Relaxed structures from a DFT study of these cases:
- As in place of one Si atom 0.6 Å below the Ni-terminated δ-Ni2Si(100) surface; axes b < a < c
- As in place of one Si atom 3.1 Å below the Ni-terminated δ-Ni2Si(100) surface; axes b < a < c
- As in place of one Si atom 3.5 Å below the Ni-terminated δ-Ni2Si(100) surface; axes b < a < c

They can include metastable forms, forms that only their symmetry keeps from distorting, and reference structures, such as a clean host or a free molecule. Many lattices were held, and may come from another functional. Learned potentials proposed many of the starting structures, and made any amorphous part.

A slab (1 As, 40 Ni and 19 Si atoms), relaxed in rev-vdW-DF2 with the first 24 atoms held:
60
Lattice="7.9554 0 0 -3.4654 6.5672 0 0 0 25.6" pbc="T T F"
Ni 0.833 1.489 5.5
Ni -0.9 4.773 5.5
Ni 3.056 2.662 6.145
Ni 1.323 5.945 6.145
Si 6.811 0.446 6.372
Si 5.078 3.729 6.372
Si 2.833 0.446 6.732
Si 1.101 3.729 6.732
Ni -0.922 2.662 6.958
Ni -2.655 5.945 6.958
Ni 4.811 1.489 7.603
Ni 3.078 4.773 7.603
Ni 1.412 1.794 8.006
Ni -0.321 5.078 8.006
Ni 7.145 0.622 8.652
Ni 5.412 3.905 8.652
Si 3.39 2.838 8.878
Si 1.657 6.122 8.878
Si -0.588 2.838 9.238
Si -2.321 6.122 9.238
Ni 3.167 0.622 9.464
Ni 1.434 3.905 9.464
Ni 5.39 1.794 10.109
Ni 3.657 5.078 10.109
Ni 0.819 1.481 10.53
Ni -0.909 4.768 10.532
Ni 3.055 2.661 11.147
Ni 1.318 5.942 11.124
Si 6.812 0.446 11.396
Si 5.08 3.731 11.381
Si 2.831 0.436 11.75
Si 1.091 3.732 11.75
Ni -0.917 2.669 12.031
Ni -2.645 5.946 12.031
Ni 4.808 1.456 12.579
Ni 3.05 4.789 12.579
Ni 1.403 1.79 13.009
Ni -0.331 5.072 13.039
Ni 5.417 3.908 13.632
Ni 7.152 0.626 13.653
Si 3.386 2.837 13.859
Si 1.693 6.141 13.984
Si -0.646 2.807 14.362
Si -2.38 6.092 14.362
Ni 3.141 0.582 14.451
Ni 1.387 3.907 14.451
Ni 5.297 1.803 15.021
Ni 3.611 4.998 15.022
Ni 0.937 1.544 15.483
Ni -0.908 4.768 15.652
Ni 3.017 2.642 16.072
Ni 1.327 5.948 16.219
Ni -0.945 2.486 16.746
Si 5.047 3.713 16.683
Ni -2.814 6.027 16.747
Si 2.765 0.433 16.763
Si 1.051 3.68 16.763
Ni 4.686 1.544 17.435
Ni 3.053 4.639 17.436
As 6.622 0.347 17.64

A slab (1 As, 40 Ni and 19 Si atoms), relaxed in rev-vdW-DF2 with the first 24 atoms held:
60
Lattice="7.9554 0 0 -3.4654 6.5672 0 0 0 25.6" pbc="T T F"
Ni 0.833 1.489 5.5
Ni -0.9 4.773 5.5
Ni 3.056 2.662 6.145
Ni 1.323 5.945 6.145
Si 6.811 0.446 6.372
Si 5.078 3.729 6.372
Si 2.833 0.446 6.732
Si 1.101 3.729 6.732
Ni -0.922 2.662 6.958
Ni -2.655 5.945 6.958
Ni 4.811 1.489 7.603
Ni 3.078 4.773 7.603
Ni 1.412 1.794 8.006
Ni -0.321 5.078 8.006
Ni 7.145 0.622 8.652
Ni 5.412 3.905 8.652
Si 3.39 2.838 8.878
Si 1.657 6.122 8.878
Si -0.588 2.838 9.238
Si -2.321 6.122 9.238
Ni 3.167 0.622 9.464
Ni 1.434 3.905 9.464
Ni 5.39 1.794 10.109
Ni 3.657 5.078 10.109
Ni 0.824 1.487 10.533
Ni -0.907 4.766 10.533
Ni 3.059 2.663 11.134
Ni 1.326 5.948 11.134
Si 6.808 0.45 11.382
Si 5.08 3.724 11.382
Si 2.83 0.444 11.74
Si 1.094 3.726 11.738
Ni -0.915 2.666 12.034
Ni -2.655 5.946 12
Ni 4.787 1.477 12.6
Ni 3.049 4.757 12.598
Ni 1.425 1.827 13.026
Ni -0.287 5.071 13.026
Ni 7.126 0.638 13.631
Ni 5.414 3.882 13.631
Si 3.403 2.847 13.952
Si 1.671 6.129 13.952
Si -0.632 2.816 14.366
As -2.384 6.09 14.386
Ni 3.148 0.613 14.501
Ni 1.4 3.888 14.503
Ni 5.347 1.772 15.079
Ni 3.584 5.041 15.086
Ni 0.87 1.534 15.635
Ni -0.843 4.781 15.635
Ni 3.024 2.647 16.172
Ni 1.291 5.931 16.172
Ni -0.979 2.634 16.791
Si 1.066 3.712 16.827
Ni -2.706 5.922 16.845
Si 2.813 0.437 16.855
Si 6.705 0.393 16.954
Si 4.973 3.676 16.954
Ni 4.756 1.463 17.487
Ni 3.014 4.741 17.495

A slab (1 As, 40 Ni and 19 Si atoms), relaxed in rev-vdW-DF2 with the first 24 atoms held:
60
Lattice="7.9554 0 0 -3.4654 6.5672 0 0 0 25.6" pbc="T T F"
Ni 0.833 1.489 5.5
Ni -0.9 4.773 5.5
Ni 3.056 2.662 6.145
Ni 1.323 5.945 6.145
Si 6.811 0.446 6.372
Si 5.078 3.729 6.372
Si 2.833 0.446 6.732
Si 1.101 3.729 6.732
Ni -0.922 2.662 6.958
Ni -2.655 5.945 6.958
Ni 4.811 1.489 7.603
Ni 3.078 4.773 7.603
Ni 1.412 1.794 8.006
Ni -0.321 5.078 8.006
Ni 7.145 0.622 8.652
Ni 5.412 3.905 8.652
Si 3.39 2.838 8.878
Si 1.657 6.122 8.878
Si -0.588 2.838 9.238
Si -2.321 6.122 9.238
Ni 3.167 0.622 9.464
Ni 1.434 3.905 9.464
Ni 5.39 1.794 10.109
Ni 3.657 5.078 10.109
Ni 0.815 1.48 10.542
Ni -0.919 4.763 10.544
Ni 3.051 2.66 11.135
Ni 1.319 5.944 11.108
Si 6.811 0.446 11.395
Si 5.069 3.724 11.403
Si 2.813 0.437 11.733
Si 1.081 3.72 11.733
Ni -0.921 2.664 12.048
Ni -2.653 5.946 12.048
Ni 4.77 1.47 12.59
Ni 3.039 4.75 12.59
Ni 1.434 1.807 13.044
Ni -0.3 5.091 13.048
Ni 5.438 3.92 13.643
Ni 7.19 0.646 13.666
Si 3.417 2.853 13.948
As 1.705 6.148 14.063
Si -0.625 2.824 14.375
Si -2.354 6.1 14.376
Ni 3.119 0.616 14.542
Ni 1.401 3.87 14.542
Ni 5.339 1.855 15.091
Ni 3.678 5.004 15.091
Ni 0.895 1.523 15.593
Ni -0.875 4.787 15.631
Ni 3.025 2.647 16.173
Ni 1.26 5.914 16.298
Ni -0.944 2.614 16.798
Ni -2.708 5.956 16.799
Si 2.789 0.46 16.876
Si 1.087 3.687 16.876
Si 5.013 3.696 16.861
Si 6.702 0.389 17.063
Ni 4.753 1.498 17.501
Ni 3.052 4.722 17.501
